Relaxed surfaces of SrCaMgWO6 (Pc)

Miller indices refer to the conventional cell with roughly a = 5.5 Å, b = 5.6 Å, c = 9.6 Å, beta = 125.2°. A slab's termination, or an adsorbate's site, needn't be the most stable one. Unless it was free, the lattice is the bulk crystal's, which may come from another functional.

A (010) slab (4 Ca, 4 Mg, 24 O, 4 Sr and 4 W atoms), relaxed in r2SCAN:
40
Lattice="5.5128 0 0 -0.0059 7.8073 0 0 0 26.7496" pbc="T T F"
O 1.265 4.383 7.869
O 3.978 3.81 8.111
O 0.268 1.977 9.037
W 0.018 3.91 9.024
Ca 2.818 5.471 9.344
Sr 2.802 2.094 9.386
O 5.113 5.892 9.375
Mg 0.111 0.01 9.492
O 1.908 7.554 10.184
O 1.399 4.043 10.481
O 4.284 3.65 10.756
O 4.362 0.389 10.917
O 2.292 1.834 11.942
Sr 5.477 5.715 11.864
W 2.756 7.798 11.945
Mg 2.724 3.861 12.043
O 2.978 5.905 11.981
Ca 5.464 2.144 12.086
O 1.241 7.544 13.081
O 1.14 4.06 13.314
O 3.899 0.156 13.436
O 4 3.641 13.668
Ca 2.705 6.047 14.664
Mg 5.477 7.765 14.707
O 0.225 2.001 14.768
W 0.002 3.894 14.805
O 5.046 5.738 14.807
Sr 2.723 1.812 14.885
O 1.603 4.293 15.832
O 1.525 7.554 15.993
O 4.158 0.139 16.269
O 4.667 3.65 16.566
Mg 2.864 3.913 17.258
Ca 0.064 1.567 17.406
O 2.359 1.989 17.375
Sr 0.043 5.997 17.363
W 2.778 0.006 17.725
O 3.021 5.88 17.713
O 1.219 7.713 18.639
O 4.024 0.48 18.881

A (010) slab (4 Ca, 4 Mg, 24 O, 4 Sr and 4 W atoms), relaxed in r2SCAN:
40
Lattice="5.5128 0 0 -0.0059 7.8073 0 0 0 26.897" pbc="T T F"
O 1.595 7.467 7.812
O 4.338 0.325 8.244
W 2.751 0.077 9.078
O 2.367 1.953 9.211
Sr 5.496 6.123 9.194
O 3.037 5.851 9.352
Mg 2.655 3.897 9.53
Ca 0.029 1.712 9.698
O 0.909 4.083 10.311
O 1.338 7.653 10.522
O 3.989 0.167 10.827
O 3.977 3.621 10.893
Ca 2.793 6.058 11.745
O 0.338 2.019 12.002
W 0.006 3.906 12.033
O 5.125 5.772 12.129
Mg 0.028 7.794 12.146
Sr 2.811 1.853 12.173
O 1.612 4.21 12.994
O 1.697 7.501 13.323
O 4.457 3.598 13.574
O 4.372 0.306 13.904
Sr 0.052 5.757 14.724
O 2.372 1.869 14.768
Mg 2.787 3.89 14.751
W 2.765 0.003 14.864
O 3.091 5.923 14.895
Ca 0.04 2.155 15.152
O 1.218 7.524 16.004
O 1.23 4.071 16.07
O 4.097 3.749 16.375
O 3.669 0.179 16.586
Ca 2.782 5.616 17.199
Mg 5.408 7.801 17.367
O 0.283 1.948 17.545
Sr 2.742 2.219 17.703
O 5.121 5.856 17.686
W 5.505 3.981 17.819
O 1.578 4.229 18.653
O 4.355 3.563 19.085

A (001) slab (4 Ca, 4 Mg, 24 O, 4 Sr and 4 W atoms), relaxed in r2SCAN with the first 15 atoms held:
40
Lattice="5.5128 0 0 0 5.5764 0 0 0 29.4641" pbc="T T F"
O 5.073 4.26 11.755
O 1.558 5.294 13.314
O 1.19 2.69 13.362
Mg 2.767 1.377 13.636
W 0.014 4.192 13.625
O 4.048 2.991 13.862
O 4.45 0.172 13.957
O 0.329 4.069 15.507
Ca 5.475 1.646 15.601
Sr 2.794 4.314 15.582
O 2.319 1.317 15.659
O 4.317 0.282 17.217
O 3.949 2.887 17.266
W 2.773 1.384 17.529
Mg 0.014 4.199 17.54
O 0.25 3.952 7.64
O 2.376 1.342 7.836
Sr 2.624 4.288 7.814
Ca 0.083 1.792 8.016
O 4.346 0.348 9.444
O 3.851 2.966 9.524
W 2.782 1.387 9.712
Mg 5.491 4.233 9.651
O 1.231 2.542 9.946
O 1.709 5.381 9.996
O 3.054 1.49 11.609
Sr 0.028 1.256 11.702
Ca 2.714 3.924 11.677
O 1.297 2.591 17.801
O 1.684 5.412 17.887
O 3.098 1.492 19.428
O 5.035 4.213 19.497
Sr 0.057 1.299 19.562
Ca 2.638 3.953 19.603
O 1.412 5.37 21.143
O 1.284 2.794 21.219
W 5.418 4.147 21.273
Mg 2.786 1.318 21.441
O 4.178 2.855 21.659
O 4.344 5.538 21.778

A (10-1) slab (4 Ca, 4 Mg, 24 O, 4 Sr and 4 W atoms), relaxed in r2SCAN with the first 16 atoms held:
40
Lattice="5.5764 0 0 0 7.8073 0 0 0 26.6928" pbc="T T F"
O 4.26 2.03 11.483
Mg 4.199 0.007 11.933
W 4.192 3.9 11.936
Ca 1.646 5.876 11.882
Sr 1.262 1.953 11.958
O 4.069 5.782 12.25
O 2.69 3.638 13.112
O 2.586 0.234 13.213
O 5.294 3.59 13.48
O 5.404 0.329 13.616
O 1.317 5.936 14.239
Ca 3.93 1.974 14.639
Mg 1.377 3.913 14.689
Sr 4.314 5.859 14.714
W 1.384 7.806 14.692
O 1.508 1.881 15.006
O 2.667 0.07 7.87
O 5.376 0.3 8.136
O 1.223 5.817 8.841
Sr 4.166 6.098 9.043
W 1.311 7.754 9.049
Ca 3.847 1.617 9.267
O 1.491 1.966 9.392
Mg 1.43 3.934 9.455
O 3.186 4.13 10.271
O 2.863 7.594 10.415
O 0.268 7.535 10.733
O 0.255 4.189 10.964
O 2.916 7.548 15.842
O 2.983 4.14 15.929
O 0.127 4.193 16.291
O 0.4 7.525 16.327
O 4.154 1.972 17.145
Mg 4.27 0.005 17.195
Ca 1.655 5.621 17.216
Sr 1.34 2.216 17.433
W 4.203 3.997 17.644
O 4.129 5.916 17.743
O 2.615 3.908 18.523
O 5.385 3.59 18.888

A (011) slab (6 Ca, 6 Mg, 36 O, 6 Sr and 6 W atoms), relaxed in r2SCAN with the first 22 atoms held:
60
Lattice="5.5128 0 0 -0.0059 9.5942 0 0 0 29.0407" pbc="T T F"
Mg 2.761 0.863 12.238
Mg 0.002 5.679 12.265
O 1.184 1.848 13.147
Ca 2.71 3.924 13.188
O 1.685 6.119 13.432
O 4.306 6.906 13.428
O 2.307 8.775 13.364
O 5.067 4.068 13.49
Ca 5.463 9.014 13.599
O 4.042 1.616 13.682
W 0.008 2.507 14.522
W 2.762 7.293 14.506
O 1.552 3.401 15.238
O 0.323 0.904 15.516
Sr 0.028 5.63 15.544
O 1.282 7.799 15.621
O 3.938 8.38 15.576
O 3.077 5.833 15.7
Sr 2.788 0.986 15.759
O 4.445 3.142 15.981
Mg 2.761 4.104 16.776
Mg 0.002 8.92 16.803
Mg 2.738 7.272 8.136
O 1.506 8.591 8.595
O 2.22 5.625 8.84
O 1.601 2.937 8.946
O 4.24 3.748 8.882
O 4.427 7.621 8.862
O 4.893 0.696 8.965
Ca 2.68 0.983 9.059
Ca 5.496 5.58 9.34
W 2.739 4.041 9.861
W 0.039 8.869 9.893
O 1.404 0.228 10.819
Sr 0.006 2.43 10.935
O 0.371 7.267 10.949
O 3.07 2.52 11.059
O 1.277 4.572 11.107
O 3.918 5.11 11.09
Sr 2.81 7.276 11.289
O 4.295 9.358 11.301
O 1.189 4.984 17.675
Ca 2.7 7.179 17.725
Ca 0.071 2.705 17.916
O 2.354 2.412 17.969
O 5.057 7.297 17.976
O 1.703 9.345 18.009
O 4.358 0.61 18.082
O 4.074 4.82 18.132
W 5.484 5.757 19.046
W 2.792 0.869 19.165
O 1.511 6.613 19.671
O 0.352 4.068 20.055
Sr 2.741 4.405 20.061
Sr 0.097 8.665 20.058
O 1.143 1.235 20.194
O 3.218 9.081 20.239
O 3.665 2.155 20.367
O 4.445 6.253 20.443
Mg 5.431 2.448 20.851
